Relaxed structures: AgTaO3/NaSbO3 on LaAl0.75Ga0.25O3(001)

Each layer is strained to the substrate's lattice, and an alloy is one ordered cell. In a superlattice, the layers' middles were held while the interfaces relaxed.

Bulk AgTaO3, strained in its (001) plane, started from a⁻a⁻c⁺ tilts (AgTaO3), relaxed in r2SCAN:
{"group": "Pnma", "cell": {"a": 5.399, "b": 8.007, "c": 5.399}, "sites": [["Ag", "4c", 0.0079, 0.75, 0.5009], ["O", "4c", 0.0079, 0.25, 0.0299], ["O", "8d", 0.1943, 0.0154, 0.6942], ["Ta", "4a", 0, 0, 0]]}

Bulk AgTaO3, strained in its (001) plane, started from a⁻a⁻c⁻ tilts (AgTaO3), relaxed in r2SCAN:
{"group": "C2/c", "cell": {"a": 9.602, "b": 5.399, "c": 5.399, "beta": 123.47}, "sites": [["Ag", "4e", 0, 0.2463, 0.75], ["O", "4e", 0, 0.2204, 0.25], ["O", "8f", 0.2352, 0.4444, 0.7911], ["Ta", "4d", 0.25, 0.25, 0.5]]}

A superlattice of the two layers (11 Ag, 13 Na, 72 O, 13 Sb and 11 Ta atoms), relaxed in r2SCAN:
120
Lattice="5.399 0 0 0 5.399 0 0 0 47.0282" pbc="T T T"
Ta 0 0.009 0.027
Sb 2.702 2.704 0.023
O 3.759 1.067 0.234
O 4.33 3.759 0.233
O 0.245 0.059 2.017
Ag 5.388 2.624 2.012
O 2.428 2.77 2.002
Ag 2.692 5.342 2.015
O 3.769 1.078 3.853
O 4.333 3.776 3.853
Ta 0.007 0.005 4.01
Ta 2.695 2.706 4.006
O 1.058 1.65 4.176
O 1.646 4.351 4.175
Ag 2.709 0.053 6.009
O 2.88 2.656 6
Ag 5.39 2.752 6.009
O 5.218 5.354 6.01
O 1.048 1.65 7.883
O 1.651 4.35 7.883
Ta 0 0 8.007
Ta 2.7 2.7 8.007
O 3.748 1.049 8.13
O 4.351 3.749 8.13
O 0.161 0.043 10.008
Ag 0.005 2.657 10.008
O 2.538 2.742 10.008
Ag 2.695 5.356 10.008
O 3.748 1.049 11.887
O 4.351 3.749 11.887
Ta 0 0 12.01
Ta 2.7 2.7 12.01
O 1.048 1.65 12.133
O 1.651 4.35 12.133
Ag 2.704 0.043 14.012
O 2.861 2.657 14.012
Ag 5.394 2.742 14.012
O 5.238 5.356 14.012
O 1.05 1.65 15.862
O 1.648 4.35 15.879
Ta 0.002 0.002 16.014
Ta 2.696 2.701 16.01
O 3.754 1.059 16.15
O 4.341 3.76 16.156
O 0.204 0.07 18.013
Ag 0.013 2.632 18.006
O 2.484 2.741 18.012
Ag 2.689 5.353 18.019
O 4.349 3.746 19.781
O 3.748 1.041 19.866
Ta 5.379 0.008 20.008
Ta 2.701 2.725 20.002
O 1.115 1.575 20.211
O 1.631 4.318 20.213
Na 2.688 0.164 21.961
O 3.019 2.646 21.981
Ag 0.01 2.792 21.964
O 5.063 5.303 21.985
O 1.087 1.616 23.634
O 1.671 4.356 23.657
Sb 2.709 2.706 23.94
Sb 0.011 5.384 23.938
O 3.786 1.086 24.225
O 4.319 3.795 24.303
O 0.454 0.131 25.867
Na 5.375 2.489 25.873
O 2.249 2.808 25.866
Na 2.733 5.205 25.851
O 3.782 1.087 27.449
O 4.322 3.786 27.453
Sb 2.703 2.698 27.791
Sb 0 5.397 27.791
O 1.085 1.607 28.131
O 1.619 4.307 28.126
Na 2.664 0.205 29.713
O 3.166 2.573 29.715
Na 0.037 2.905 29.713
O 4.934 5.273 29.714
O 1.083 1.608 31.295
O 1.616 4.307 31.295
Sb 0 0 31.637
Sb 2.7 2.7 31.637
O 3.783 1.092 31.98
O 4.316 3.791 31.98
O 0.466 0.125 33.561
Na 5.363 2.493 33.561
O 2.233 2.825 33.561
Na 2.735 5.193 33.561
O 3.783 1.092 35.143
O 4.316 3.791 35.143
Sb 0 0 35.485
Sb 2.7 2.7 35.485
O 1.083 1.608 35.827
O 1.616 4.307 35.827
Na 2.664 0.206 37.409
O 3.166 2.574 37.409
Na 0.036 2.906 37.409
O 4.933 5.274 37.409
O 1.083 1.608 38.991
O 1.616 4.307 38.99
Sb 0 0 39.331
Sb 2.7 2.7 39.333
O 3.783 1.091 39.675
O 4.317 3.791 39.675
O 0.464 0.123 41.255
Na 5.365 2.496 41.261
O 2.238 2.826 41.257
Na 2.734 5.193 41.259
O 3.776 1.084 42.852
O 4.32 3.784 42.859
Sb 2.696 2.696 43.183
Sb 0.003 5.397 43.177
O 1.074 1.617 43.511
O 1.623 4.313 43.52
Na 2.693 0.174 45.123
O 3.129 2.585 45.109
Na 0.025 2.88 45.123
O 5.025 5.317 45.112
O 1.112 1.588 46.775
O 1.597 4.282 46.771
